Relaxed surfaces of Nb2GaSi3 (C2)

Miller indices refer to the conventional cell with roughly a = 4.9 Å, b = 8.4 Å, c = 5.0 Å, beta = 119.0°. A slab's termination, or an adsorbate's site, needn't be the most stable one. Unless it was free, the lattice is the bulk crystal's, which may come from another functional.

A (130) slab (4 Ga, 8 Nb and 12 Si atoms), relaxed in RPBE with the first 12 atoms held:
24
Lattice="5.0444 0 0 -1.4521 7.7534 0 0 0 22.5711" pbc="T T F"
Si 2.493 0.385 6.242
Si -0.267 5.474 6.347
Nb 3.735 2.901 6.35
Ga 2.275 5.208 6.568
Si 1.22 2.493 6.818
Nb 5.012 0.037 6.853
Si -0.127 4.046 8.508
Si 3.72 1.385 8.626
Nb 1.07 6.581 8.584
Ga 1.197 1.07 9.107
Nb 2.395 3.624 9.154
Si 3.592 6.181 9.196
Si 2.243 7.647 10.929
Nb -0.145 2.421 11.033
Si 1.073 4.984 11.034
Ga 3.605 4.691 11.459
Si 2.39 2.007 11.61
Nb -0.277 7.24 11.569
Nb 2.228 6.066 13.235
Si 1.121 3.604 13.252
Si 4.791 0.814 13.365
Nb 3.666 3.136 13.8
Si -0.291 5.659 13.875
Ga 2.276 0.592 14.028

A (130) slab with H added as an adsorbate (8 Ga, 1 H, 16 Nb and 24 Si atoms), relaxed in RPBE with the first 24 atoms held:
49
Lattice="3.5923 7.7534 0 -10.0888 0 0 0 0 22.5711" pbc="T T F"
Ga -7.816 0.62 6.089
Ga -2.772 0.62 6.089
Si -5.343 5.674 6.219
Si -0.299 5.674 6.219
Nb -6.427 3.141 6.284
Nb -1.383 3.141 6.284
Si -5.299 0.834 6.778
Si -0.255 0.834 6.778
Si -3.931 3.616 6.849
Si 1.113 3.616 6.849
Nb -2.826 6.09 6.863
Nb 2.218 6.09 6.863
Si -7.694 2.048 8.508
Si -2.65 2.048 8.508
Nb -5.299 7.244 8.55
Nb -0.255 7.244 8.55
Ga -6.496 4.691 8.597
Ga -1.452 4.691 8.597
Nb -5.172 2.448 9.12
Nb -0.127 2.448 9.12
Si -3.974 5.005 9.078
Si 1.07 5.005 9.078
Si -2.777 7.667 9.196
Si 2.268 7.667 9.196
Ga -8.896 1.069 10.989
Ga -3.844 1.07 10.987
Nb -2.622 3.637 10.967
Nb -7.663 3.66 10.957
Si -6.484 6.181 10.954
Si -1.449 6.173 10.956
Si -6.377 1.412 11.443
Si -1.331 1.378 11.446
Nb 1.082 6.554 11.517
Si -5.138 4.069 11.621
Si -0.108 4.055 11.604
Nb -3.945 6.587 11.571
Nb -5.1 0.039 13.242
Si -8.793 2.589 13.187
Nb -0.057 0.158 13.341
Si -3.804 2.5 13.266
Ga -2.755 5.17 13.591
Ga 2.269 5.231 13.618
Nb -6.323 2.942 13.727
Si -5.309 5.515 13.748
Si -2.612 0.319 13.828
Nb -1.249 2.822 13.807
Si -0.254 5.489 13.781
Si -7.583 0.461 13.881
H -0.23 1.467 14.802

A (130) slab with H added as an adsorbate (8 Ga, 1 H, 16 Nb and 24 Si atoms), relaxed in RPBE with the first 24 atoms held:
49
Lattice="3.5923 7.7534 0 -10.0888 0 0 0 0 22.5711" pbc="T T F"
Si -7.596 0.385 6.242
Si -2.551 0.385 6.242
Si -5.311 5.474 6.347
Si -0.267 5.474 6.347
Nb -6.354 2.901 6.35
Nb -1.309 2.901 6.35
Ga -2.77 5.208 6.568
Ga 2.275 5.208 6.568
Si -8.869 2.493 6.818
Si -3.825 2.493 6.818
Nb -5.076 0.037 6.853
Nb -0.032 0.037 6.853
Si -5.172 4.046 8.508
Si -0.127 4.046 8.508
Si -6.369 1.385 8.626
Si -1.325 1.385 8.626
Nb -3.974 6.581 8.584
Nb 1.07 6.581 8.584
Ga -8.891 1.07 9.107
Ga -3.847 1.07 9.107
Nb -7.694 3.624 9.154
Nb -2.65 3.624 9.154
Si -6.496 6.181 9.196
Si -1.452 6.181 9.196
Si -2.805 7.653 10.926
Si 2.248 7.653 10.936
Nb -5.189 2.42 11.032
Nb -0.146 2.422 11.027
Si -3.973 4.991 11.038
Si 1.075 4.977 11.032
Ga -6.483 4.691 11.452
Ga -1.439 4.693 11.455
Si -2.655 2.013 11.595
Nb -5.327 7.248 11.572
Nb -0.274 7.233 11.556
Si -7.704 2.002 11.65
Nb -2.806 6.076 13.242
Nb 2.247 6.071 13.223
Si -5.248 0.814 13.341
Si -3.914 3.624 13.266
Si 1.108 3.618 13.26
Si -0.181 0.857 13.436
Nb -6.416 3.102 13.812
Nb -1.377 3.138 13.781
Si -5.337 5.656 13.876
Si -0.276 5.656 13.88
Ga -2.73 0.578 14.007
Ga -7.729 0.54 14.114
H -7.359 2.032 15.116

A (130) slab with H added as an adsorbate (8 Ga, 1 H, 16 Nb and 24 Si atoms), relaxed in RPBE with the first 24 atoms held:
49
Lattice="3.5923 7.7534 0 -10.0888 0 0 0 0 22.5711" pbc="T T F"
Si -7.596 0.385 6.242
Si -2.551 0.385 6.242
Si -5.311 5.474 6.347
Si -0.267 5.474 6.347
Nb -6.354 2.901 6.35
Nb -1.309 2.901 6.35
Ga -2.77 5.208 6.568
Ga 2.275 5.208 6.568
Si -8.869 2.493 6.818
Si -3.825 2.493 6.818
Nb -5.076 0.037 6.853
Nb -0.032 0.037 6.853
Si -5.172 4.046 8.508
Si -0.127 4.046 8.508
Si -6.369 1.385 8.626
Si -1.325 1.385 8.626
Nb -3.974 6.581 8.584
Nb 1.07 6.581 8.584
Ga -8.891 1.07 9.107
Ga -3.847 1.07 9.107
Nb -7.694 3.624 9.154
Nb -2.65 3.624 9.154
Si -6.496 6.181 9.196
Si -1.452 6.181 9.196
Si -2.788 7.644 10.927
Si 2.247 7.646 10.928
Nb -5.196 2.423 11.049
Nb -0.139 2.415 11.043
Si -3.98 4.987 11.028
Si 1.072 4.977 11.029
Ga -1.45 4.689 11.432
Si -2.653 2.036 11.541
Ga -6.488 4.695 11.464
Si -7.697 1.991 11.606
Nb -5.313 7.241 11.559
Nb -0.268 7.228 11.622
Nb -2.829 6.061 13.232
Nb 2.2 6.08 13.243
Si -3.917 3.609 13.254
Si 1.147 3.564 13.256
Si -5.334 0.8 13.384
Si -0.21 0.803 13.391
Nb -6.414 3.119 13.796
Nb -1.363 3.129 13.756
Si -0.308 5.548 13.81
Ga -2.762 0.766 13.884
Si -5.354 5.649 13.864
Ga -7.815 0.557 14.056
H 0.928 6.129 14.809

A (130) slab with H added as an adsorbate (8 Ga, 1 H, 16 Nb and 24 Si atoms), relaxed in RPBE with the first 24 atoms held:
49
Lattice="3.5923 7.7534 0 -10.0888 0 0 0 0 22.5711" pbc="T T F"
Ga -7.816 0.62 6.089
Ga -2.772 0.62 6.089
Si -5.343 5.674 6.219
Si -0.299 5.674 6.219
Nb -6.427 3.141 6.284
Nb -1.383 3.141 6.284
Si -5.299 0.834 6.778
Si -0.255 0.834 6.778
Si -3.931 3.616 6.849
Si 1.113 3.616 6.849
Nb -2.826 6.09 6.863
Nb 2.218 6.09 6.863
Si -7.694 2.048 8.508
Si -2.65 2.048 8.508
Nb -5.299 7.244 8.55
Nb -0.255 7.244 8.55
Ga -6.496 4.691 8.597
Ga -1.452 4.691 8.597
Nb -5.172 2.448 9.12
Nb -0.127 2.448 9.12
Si -3.974 5.005 9.078
Si 1.07 5.005 9.078
Si -2.777 7.667 9.196
Si 2.268 7.667 9.196
Si -6.48 6.187 10.941
Si -1.44 6.19 10.932
Ga -8.888 1.078 10.994
Ga -3.847 1.088 10.99
Nb -7.661 3.643 10.973
Nb -2.619 3.659 11.015
Si -6.375 1.391 11.425
Si -1.338 1.39 11.448
Nb 1.094 6.583 11.527
Si -5.149 4.071 11.604
Si -0.092 4.067 11.616
Nb -3.949 6.574 11.554
Nb -5.077 0.043 13.228
Nb -0.029 0.043 13.248
Si -3.841 2.443 13.336
Si -8.86 2.481 13.31
Ga 2.301 5.214 13.551
Ga -2.71 5.268 13.616
Nb -6.35 2.91 13.691
Nb -1.307 2.938 13.742
Si -5.284 5.463 13.795
Si -0.208 5.544 13.752
Si -7.585 0.405 13.874
Si -2.538 0.367 13.866
H -2.492 3.859 14.882
